Relaxed structures: Fm-3m NiSi2(111) on Fm-3m CaF2(111)

7 cells of NiSi2(111) on 7 of CaF2(111), with [3-2-1] along [2-31]; the film is strained by +1.0% and +1.0% in the plane and −0.5% along its normal. The learned potential PET-MAD placed the film on the substrate, for up to three pairs of terminations. DFT then relaxed up to 6 Å on each side of the interface, with the rest of the substrate held and the rest of the film rigid, and the same atoms of each slab alone.

The interface (42 Ca, 84 F, 28 Ni and 56 Si atoms), relaxed in r2SCAN+rVV10:
210
Lattice="-1.9187 9.9698 0 -7.6747 -6.6465 0 0 0 44.8" pbc="T T F"
F -5.752 -3.321 7.257
F -7.67 0.002 7.257
F -3.833 0.002 7.257
F -9.589 3.325 7.257
F -5.752 3.325 7.257
F -1.914 3.325 7.257
F -3.833 6.649 7.257
Ca -7.673 -2.217 8.066
Ca -3.835 -2.217 8.066
Ca -5.754 1.106 8.066
Ca -1.917 1.106 8.066
Ca -7.673 4.429 8.066
Ca -3.835 4.429 8.066
Ca -1.917 7.753 8.066
F -7.67 -4.431 8.856
F -5.752 -1.108 8.856
F -1.914 -1.108 8.856
F -7.67 2.216 8.856
F -3.833 2.216 8.856
F -5.752 5.539 8.856
F -1.914 5.539 8.856
F -7.674 -2.216 10.398
F -3.837 -2.216 10.398
F -5.756 1.107 10.398
F -1.918 1.107 10.398
F -7.674 4.431 10.398
F -3.837 4.43 10.398
F -1.918 7.754 10.398
Ca -7.678 -4.432 11.182
Ca -5.76 -1.108 11.182
Ca -1.922 -1.108 11.182
Ca -7.678 2.215 11.182
Ca -3.841 2.215 11.182
Ca -5.76 5.538 11.182
Ca -1.922 5.538 11.182
F -5.756 -3.325 11.971
F -7.675 -0.002 11.971
F -3.837 -0.002 11.971
F -5.756 3.322 11.971
F -1.919 3.322 11.971
F -3.837 6.645 11.971
F -1.919 9.968 11.971
F -7.675 -4.431 13.542
F -5.756 -1.108 13.542
F -1.919 -1.108 13.542
F -7.675 2.216 13.542
F -3.837 2.216 13.542
F -5.756 5.539 13.542
F -1.919 5.539 13.542
Ca -5.756 -3.323 14.325
Ca -7.675 0 14.325
Ca -3.837 0 14.325
Ca 0 0 14.325
Ca -5.756 3.323 14.325
Ca -1.919 3.323 14.325
Ca -3.837 6.646 14.325
F -7.675 -2.216 15.109
F -3.837 -2.216 15.109
F -5.756 1.108 15.109
F -1.919 1.108 15.109
F -7.675 4.431 15.109
F -3.837 4.431 15.109
F -1.919 7.754 15.109
F -5.756 -3.323 16.675
F -7.675 0 16.675
F -3.837 0 16.675
F 0 0 16.675
F -5.756 3.323 16.675
F -1.919 3.323 16.675
F -3.837 6.646 16.675
Ca -7.675 -2.216 17.458
Ca -3.837 -2.216 17.458
Ca -5.756 1.108 17.458
Ca -1.919 1.108 17.458
Ca -7.675 4.431 17.458
Ca -3.837 4.431 17.458
Ca -1.919 7.754 17.458
F -7.675 -4.431 18.242
F -5.756 -1.108 18.242
F -1.919 -1.108 18.242
F -7.675 2.216 18.242
F -3.837 2.216 18.242
F -5.756 5.539 18.242
F -1.919 5.539 18.242
F -7.689 -2.193 19.792
F -3.849 -2.239 19.792
F -5.728 1.109 19.792
F -1.908 1.117 19.806
F -7.673 4.418 19.806
F -3.836 4.431 19.812
F -1.931 7.759 19.806
Ca -5.755 -1.107 20.529
Ca -7.699 -4.436 20.594
Ca -1.901 -1.125 20.593
Ca -7.667 2.24 20.593
Ca -3.794 2.202 20.592
Ca -5.789 5.509 20.59
Ca -1.927 5.583 20.593
F -5.823 -3.348 21.34
F -3.78 -0.046 21.342
F -7.66 0.072 21.34
F 0 0 21.36
F -5.691 3.246 21.381
F -1.882 3.42 21.383
F -3.938 6.631 21.381
F -5.752 -1.107 22.762
F -3.57 2.086 22.926
F -6.001 5.374 22.925
F -1.939 5.842 22.927
F -7.804 -4.564 23.002
F -1.737 -1.155 23.007
F -7.722 2.398 23.001
Ca -5.821 -3.233 23.643
Ca -3.878 -0.102 23.646
Ca -7.562 0.014 23.642
Ca -5.624 3.242 23.697
Ca -1.911 3.473 23.702
Ca -3.974 6.574 23.694
Ca -7.673 -6.645 23.816
F -3.885 -2.264 24.081
F -7.691 -2.147 24.069
F -5.688 1.089 24.074
F -3.836 4.432 24.133
F -6.088 -5.191 24.968
F -2.049 0.662 24.969
F -9.119 1.228 24.974
Si -5.75 -1.104 26.696
Si -6.281 -4.969 26.771
Si -2.138 0.364 26.771
Si -8.83 1.287 26.774
Si -5.225 2.702 26.788
Si -1.633 4.092 26.786
Si -4.638 6.506 26.801
Ni -7.671 -6.639 27.505
Ni -7.094 -2.901 27.485
Ni -3.522 -1.362 27.481
Ni -6.645 0.958 27.478
Ni -3.03 2.371 27.533
Ni -6.029 4.774 27.529
Ni -2.454 6.173 27.532
Si -4.9 -3.11 28.155
Si -7.933 -0.833 28.151
Si -4.443 0.649 28.154
Si -0.836 2.075 28.199
Si -7.385 3.022 28.197
Si -3.837 4.44 28.193
Si -3.287 8.225 28.203
Si -7.115 -2.856 29.766
Si -3.554 -1.405 29.765
Si -0.001 0.004 29.769
Si -6.593 0.954 29.761
Si -3.015 2.378 29.795
Si -6.029 4.755 29.792
Si -2.465 6.177 29.795
Ni -4.926 -3.147 30.54
Ni -7.948 -0.804 30.537
Ni -4.405 0.64 30.539
Ni -0.828 2.061 30.561
Ni -7.407 3.013 30.558
Ni -3.844 4.433 30.556
Ni -3.294 8.233 30.563
Si -6.306 -4.894 31.297
Si -5.765 -1.105 31.3
Si -2.211 0.321 31.298
Si -8.774 1.259 31.297
Si -5.222 2.693 31.303
Si -1.653 4.114 31.303
Si -4.664 6.493 31.304
Si -4.949 -3.177 32.877
Si -7.964 -0.803 32.877
Si -4.401 0.621 32.877
Si -0.838 2.045 32.877
Si -7.416 2.995 32.877
Si -3.853 4.419 32.877
Si -3.305 8.217 32.877
Ni -6.321 -4.916 33.611
Ni -5.773 -1.118 33.611
Ni -2.209 0.306 33.611
Ni -8.788 1.255 33.611
Ni -5.224 2.68 33.611
Ni -1.661 4.104 33.611
Ni -4.676 6.478 33.611
Si -7.142 -2.86 34.392
Si -3.579 -1.436 34.392
Si -0.016 -0.012 34.392
Si -6.594 0.938 34.392
Si -3.031 2.362 34.392
Si -6.046 4.736 34.392
Si -2.483 6.16 34.392
Si -6.322 -4.913 35.974
Si -5.774 -1.115 35.974
Si -2.21 0.309 35.974
Si -8.789 1.259 35.974
Si -5.225 2.683 35.974
Si -1.662 4.107 35.974
Si -4.677 6.481 35.974
Ni -7.145 -2.855 36.676
Ni -3.582 -1.431 36.676
Ni -0.018 -0.006 36.676
Ni -6.596 0.943 36.676
Ni -3.033 2.368 36.676
Ni -6.048 4.741 36.676
Ni -2.485 6.165 36.676
Si -4.951 -3.171 37.426
Si -7.966 -0.797 37.426
Si -4.402 0.627 37.426
Si -0.839 2.051 37.426
Si -7.418 3.001 37.426
Si -3.854 4.425 37.426
Si -3.306 8.223 37.426

The strained slab of Fm-3m NiSi2(111) alone (28 Ni and 56 Si atoms), relaxed in r2SCAN+rVV10:
84
Lattice="-1.9187 9.9698 0 -7.6747 -6.6465 0 0 0 24" pbc="T T F"
Si -6.281 -4.886 6.702
Si -5.733 -1.088 6.702
Si -2.17 0.336 6.702
Si -8.748 1.286 6.702
Si -5.185 2.71 6.702
Si -1.622 4.134 6.702
Si -4.637 6.508 6.702
Ni -7.655 -6.626 7.407
Ni -7.107 -2.828 7.407
Ni -3.543 -1.403 7.407
Ni -6.559 0.97 7.407
Ni -2.995 2.395 7.407
Ni -6.01 4.768 7.407
Ni -2.447 6.192 7.407
Si -4.916 -3.142 8.092
Si -7.931 -0.768 8.092
Si -4.368 0.656 8.092
Si -0.804 2.081 8.092
Si -7.383 3.03 8.092
Si -3.82 4.454 8.092
Si -3.271 8.252 8.092
Si -7.659 -6.632 9.683
Si -7.11 -2.834 9.683
Si -3.547 -1.41 9.683
Si -6.562 0.964 9.683
Si -2.999 2.388 9.683
Si -6.014 4.762 9.683
Si -2.451 6.186 9.683
Ni -4.923 -3.151 10.451
Ni -7.938 -0.777 10.451
Ni -4.375 0.647 10.451
Ni -0.812 2.072 10.451
Ni -7.39 3.021 10.451
Ni -3.827 4.445 10.451
Ni -3.279 8.243 10.451
Si -6.296 -4.891 11.215
Si -5.748 -1.093 11.215
Si -2.185 0.331 11.215
Si -8.763 1.28 11.215
Si -5.2 2.705 11.215
Si -1.637 4.129 11.215
Si -4.652 6.503 11.215
Si -4.928 -3.159 12.785
Si -7.944 -0.785 12.785
Si -4.38 0.639 12.785
Si -0.817 2.063 12.785
Si -7.395 3.013 12.785
Si -3.832 4.437 12.785
Si -3.284 8.235 12.785
Ni -6.3 -4.899 13.52
Ni -5.752 -1.101 13.52
Ni -2.188 0.324 13.52
Ni -8.767 1.273 13.52
Ni -5.204 2.697 13.52
Ni -1.64 4.122 13.52
Ni -4.655 6.495 13.52
Si -7.67 -6.641 14.301
Si -7.122 -2.842 14.301
Si -3.558 -1.418 14.301
Si -6.573 0.956 14.301
Si -3.01 2.38 14.301
Si -6.025 4.753 14.301
Si -2.462 6.178 14.301
Si -6.301 -4.895 15.883
Si -5.753 -1.097 15.883
Si -2.19 0.327 15.883
Si -8.768 1.277 15.883
Si -5.205 2.701 15.883
Si -1.641 4.125 15.883
Si -4.656 6.499 15.883
Ni -7.672 -6.635 16.585
Ni -7.124 -2.837 16.585
Ni -3.561 -1.413 16.585
Ni -6.576 0.961 16.585
Ni -3.013 2.385 16.585
Ni -6.027 4.759 16.585
Ni -2.464 6.183 16.585
Si -4.93 -3.153 17.335
Si -7.945 -0.78 17.335
Si -4.382 0.645 17.335
Si -0.818 2.069 17.335
Si -7.397 3.018 17.335
Si -3.833 4.443 17.335
Si -3.285 8.241 17.335
